Relaxed crystal structures

C14Cl2F8 (P21/c), relaxed in r2SCAN+D4:
{"group": "P2_1/c", "cell": {"a": 7.763, "b": 4.982, "c": 15.304, "beta": 92.53}, "sites": [["C", "4e", 0.013, 0.1923, 0.4313], ["C", "4e", 0.0374, 0.1155, 0.8639], ["C", "4e", 0.1368, 0.6774, 0.0204], ["C", "4e", 0.1525, 0.0037, 0.4507], ["C", "4e", 0.1805, 0.1148, 0.8156], ["C", "4e", 0.2966, 0.0101, 0.396], ["C", "4e", 0.3095, 0.1927, 0.3302], ["Cl", "4e", 0.3102, 0.6206, 0.5503], ["F", "4e", 0.0761, 0.0792, 0.1557], ["F", "4e", 0.199, 0.5667, 0.2532], ["F", "4e", 0.4252, 0.6677, 0.9026], ["F", "4e", 0.4418, 0.189, 0.2788]]}

C6O2F4 (P21/c), relaxed in r2SCAN+D4:
{"group": "P2_1/c", "cell": {"a": 6.626, "b": 5.21, "c": 8.717, "beta": 109.15}, "sites": [["C", "4e", 0.0553, 0.2215, 0.1039], ["C", "4e", 0.1681, 0.6653, 0.4941], ["C", "4e", 0.2198, 0.0395, 0.0922], ["O", "4e", 0.1014, 0.0874, 0.6885], ["F", "4e", 0.3116, 0.672, 0.9776], ["F", "4e", 0.4181, 0.0928, 0.1804]]}

Tb2CF2 (P-3m1), relaxed in r2SCAN+D4:
{"group": "P-3m1", "cell": {"a": 3.677, "c": 6.314}, "sites": [["Tb", "2d", "1/3", "2/3", 0.2158], ["C", "1a", 0, 0, 0], ["F", "2d", "1/3", "2/3", 0.6115]]}

C6H2F4 (P21/c), relaxed in r2SCAN+D4:
{"group": "P2_1/c", "cell": {"a": 3.642, "b": 14.618, "c": 10.163, "beta": 94.89}, "sites": [["C", "4e", 0.0745, 0.0282, 0.3033], ["C", "4e", 0.0676, 0.7015, 0.3013], ["C", "4e", 0.1122, 0.1928, 0.324], ["C", "4e", 0.1042, 0.5409, 0.321], ["C", "4e", 0.1813, 0.1057, 0.3743], ["C", "4e", 0.1781, 0.6261, 0.3765], ["H", "4e", 0.1289, 0.5393, 0.8433], ["H", "4e", 0.3172, 0.6336, 0.4739], ["F", "4e", 0.1345, 0.7143, 0.8486], ["F", "4e", 0.2212, 0.2333, 0.894], ["F", "4e", 0.2128, 0.0336, 0.891], ["F", "4e", 0.3576, 0.0983, 0.4947]]}

C6H2F4 (P21/c), relaxed in r2SCAN+D4:
{"group": "P2_1/c", "cell": {"a": 4.47, "b": 10.013, "c": 6.123, "beta": 106.75}, "sites": [["C", "4e", 0.9075, 0.1307, 0.9914], ["C", "4e", 0.1849, 0.0944, 0.1484], ["C", "4e", 0.276, 0.9622, 0.1553], ["H", "4e", 0.3271, 0.1673, 0.2622], ["F", "4e", 0.8117, 0.2583, 0.9802], ["F", "4e", 0.5457, 0.9228, 0.3022]]}

C6H2F4 (P21/c), relaxed in vdW-DF2:
{"group": "P2_1/c", "cell": {"a": 4.618, "b": 10.069, "c": 6.227, "beta": 108.52}, "sites": [["C", "4e", 0.9194, 0.1322, 0.9897], ["C", "4e", 0.1951, 0.0935, 0.1463], ["C", "4e", 0.2732, 0.9597, 0.1543], ["H", "4e", 0.3445, 0.1649, 0.2575], ["F", "4e", 0.8342, 0.2636, 0.976], ["F", "4e", 0.546, 0.9172, 0.3033]]}

C2Cl4F2 (C2/m), relaxed in r2SCAN+D4:
{"group": "C2/m", "cell": {"a": 5.195, "b": 10.766, "c": 5.696, "beta": 99.59}, "sites": [["C", "4i", 0.0398, 0, 0.1391], ["Cl", "8j", 0.2246, 0.1344, 0.2316], ["F", "4i", 0.1784, 0, 0.764]]}

C2Cl4F2 (Pnma), relaxed in r2SCAN+D4:
{"group": "Pnma", "cell": {"a": 11.325, "b": 9.38, "c": 6.288}, "sites": [["C", "4c", 0.1392, 0.25, 0.2147], ["C", "4c", 0.1746, 0.25, 0.9738], ["Cl", "4c", 0.2713, 0.25, 0.3654], ["Cl", "8d", 0.0566, 0.0946, 0.2685], ["Cl", "4c", 0.0487, 0.25, 0.8058], ["F", "8d", 0.2398, 0.1348, 0.9314]]}

CCl2F2 (Fdd2), relaxed in r2SCAN+D4:
{"group": "Fdd2", "cell": {"a": 10.273, "b": 14.981, "c": 5.086}, "sites": [["C", "8a", 0, 0, 0], ["Cl", "16b", 0.1174, 0.2152, 0.4443], ["F", "16b", 0.0378, 0.0671, 0.8451]]}
